Relaxed structures from a DFT study of the reaction Al(C2H5)3* → Al(C2H5)2* + C2H5* on Al-terminated θ-CuAl2(001) precovered with 1.1 dmap per nm²

They can include metastable forms and reference structures, such as a clean host or a free molecule. Learned potentials proposed many of the starting structures, and made any amorphous part.

A slab (Al80C10Cu30H24N2O2), relaxed in rev-vdW-DF2 with the first 60 atoms held:
148
Lattice="13.5152 0 0 0 13.5152 0 0 0 25" pbc="T T F"
Al 2.275 0.068 6
Al 5.474 0.428 6
Al 13.447 2.275 6
Al 3.131 2.635 6
Al 7.681 2.771 6
Al 10.88 3.131 6
Al 5.338 4.978 6
Al 8.537 5.338 6
Al 13.087 5.474 6
Al 2.771 5.834 6
Al 10.744 7.681 6
Al 0.428 8.041 6
Al 4.978 8.177 6
Al 8.177 8.537 6
Al 2.635 10.384 6
Al 5.834 10.744 6
Al 10.384 10.88 6
Al 0.068 11.24 6
Al 8.041 13.087 6
Al 11.24 13.447 6
Cu 0 0 7.218
Cu 9.461 1.352 7.218
Cu 5.406 2.703 7.218
Cu 1.352 4.055 7.218
Cu 10.812 5.406 7.218
Cu 6.758 6.758 7.218
Cu 2.703 8.109 7.218
Cu 12.164 9.461 7.218
Cu 8.109 10.812 7.218
Cu 4.055 12.164 7.218
Al 3.987 0.924 8.435
Al 7.186 1.284 8.435
Al 11.736 1.419 8.435
Al 1.419 1.779 8.435
Al 9.393 3.627 8.435
Al 12.591 3.987 8.435
Al 3.627 4.122 8.435
Al 6.826 4.482 8.435
Al 1.284 6.33 8.435
Al 4.482 6.69 8.435
Al 9.033 6.826 8.435
Al 12.232 7.186 8.435
Al 6.69 9.033 8.435
Al 9.889 9.393 8.435
Al 0.924 9.529 8.435
Al 4.122 9.889 8.435
Al 12.096 11.736 8.435
Al 1.779 12.096 8.435
Al 6.33 12.232 8.435
Al 9.529 12.591 8.435
Cu 0 0 9.653
Cu 9.461 1.352 9.653
Cu 5.406 2.703 9.653
Cu 1.352 4.055 9.653
Cu 10.812 5.406 9.653
Cu 6.758 6.758 9.653
Cu 2.703 8.109 9.653
Cu 12.164 9.461 9.653
Cu 8.109 10.812 9.653
Cu 4.055 12.164 9.653
Al 2.276 0.065 10.817
Al 5.488 0.424 10.799
Al 13.427 2.255 10.803
Al 3.122 2.603 10.793
Al 7.684 2.774 10.806
Al 10.891 3.099 10.807
Al 5.318 4.985 10.799
Al 8.507 5.308 10.784
Al 13.114 5.535 10.757
Al 2.777 5.82 10.806
Al 10.703 7.695 10.775
Al 0.441 8.038 10.815
Al 5.001 8.181 10.812
Al 8.132 8.548 10.827
Al 2.575 10.405 10.755
Al 5.841 10.716 10.801
Al 10.396 10.929 10.768
Al 0.075 11.254 10.813
Al 8.017 13.108 10.79
Al 11.26 13.498 10.835
Cu 5.4 2.702 12.095
Cu 1.341 4.028 12.119
Cu 10.822 5.372 12.104
Cu 2.717 8.095 12.121
Cu 12.195 9.433 12.099
Cu 4.08 12.15 12.12
Cu 13.484 0.025 12.182
Cu 9.508 1.364 12.174
Cu 6.745 6.8 12.169
Cu 8.057 10.757 12.165
Al 12.56 3.859 12.857
Al 4.232 9.848 12.863
Al 1.576 1.719 13.029
Al 9.229 3.685 13.023
Al 4.427 6.526 13.029
Al 9.096 6.838 12.989
Al 9.937 9.336 13.009
Al 12.032 11.68 13.03
Al 6.391 12.39 13.023
Al 9.541 12.531 12.979
Al 4.051 0.897 13.136
Al 7.202 1.359 13.143
Al 3.598 4.053 13.129
Al 6.746 4.5 13.135
Al 1.258 6.319 13.1
Al 12.286 7.147 13.061
Al 0.96 9.574 13.083
Al 1.794 12.055 13.087
Al 11.579 0.962 13.537
Al 7.135 8.861 13.533
O 12.126 2.689 14.233
O 5.412 9.422 14.234
H 12.773 5.027 15.547
C 12.346 2.897 15.643
C 5.205 9.631 15.646
H 3.079 10.069 15.557
N 11.506 0.581 15.739
N 7.519 8.779 15.734
H 9.187 10.067 15.727
H 12.808 12.431 15.733
H 0.123 0.482 15.764
H 11.051 4.63 15.803
H 9.347 7.721 15.804
H 3.465 8.343 15.799
H 7.624 10.91 15.758
H 10.456 12.269 15.803
H 9.424 0.211 15.879
H 13.401 2.642 15.865
H 7.885 6.697 15.873
H 5.466 10.683 15.876
C 12.082 4.335 16.055
C 3.768 9.37 16.058
H 10.365 2.286 16.168
H 5.809 7.644 16.157
C 8.332 7.641 16.216
C 8.172 10.042 16.15
C 10.37 13.281 16.221
C 12.772 13.445 16.154
C 11.398 1.935 16.332
C 6.164 8.674 16.328
H 12.234 4.446 17.141
H 3.659 9.513 17.145
H 8.376 7.65 17.321
H 8.227 10.098 17.254
H 10.381 13.234 17.326
H 12.827 13.391 17.258
H 11.589 1.894 17.421
H 6.206 8.857 17.418
